Relaxed crystal structures

BaRuTeO6 (P312), relaxed in r2SCAN:
{"group": "P312", "cell": {"a": 5.273, "c": 5.759}, "sites": [["Ba", "1a", 0, 0, 0], ["Ru", "1d", "1/3", "2/3", 0.5], ["Te", "1f", "2/3", "1/3", 0.5], ["O", "6l", 0.3905, 0.0066, 0.6917]]}

CaFeTeO6 (C2), relaxed in r2SCAN:
{"group": "C2", "cell": {"a": 5.22, "b": 8.603, "c": 5.052, "beta": 91.7}, "sites": [["Ca", "2a", 0, 0, 0], ["Fe", "2b", 0, 0.6702, 0.5], ["Te", "2b", 0, 0.3305, 0.5], ["O", "4c", 0.1237, 0.5071, 0.7094], ["O", "4c", 0.1761, 0.1905, 0.7269], ["O", "4c", 0.1861, 0.8178, 0.699]]}

CaFeTeO6 (P312), relaxed in r2SCAN:
{"group": "P312", "cell": {"a": 5.023, "c": 5.063}, "sites": [["Ca", "1a", 0, 0, 0], ["Fe", "1d", "1/3", "2/3", 0.5], ["Te", "1f", "2/3", "1/3", 0.5], ["O", "6l", 0.372, -0.0071, 0.7101]]}

YFeSbO6 (C2), relaxed in r2SCAN:
{"group": "C2", "cell": {"a": 5.24, "b": 8.631, "c": 4.9, "beta": 91.77}, "sites": [["Y", "2a", 0, 0, 0], ["Fe", "2b", 0, 0.3313, 0.5], ["Sb", "2b", 0, 0.6715, 0.5], ["O", "4c", 0.1344, 0.4917, 0.7165], ["O", "4c", 0.1757, 0.1825, 0.7072], ["O", "4c", 0.1766, 0.8188, 0.7372]]}

BaFeTeO6 (C2), relaxed in r2SCAN:
{"group": "C2", "cell": {"a": 5.286, "b": 8.738, "c": 5.794, "beta": 91.95}, "sites": [["Ba", "2a", 0, 0, 0], ["Fe", "2b", 0, 0.6752, 0.5], ["Te", "2b", 0, 0.3368, 0.5], ["O", "4c", 0.1093, 0.5137, 0.6859], ["O", "4c", 0.1839, 0.2059, 0.7041], ["O", "4c", 0.1936, 0.8169, 0.6758]]}
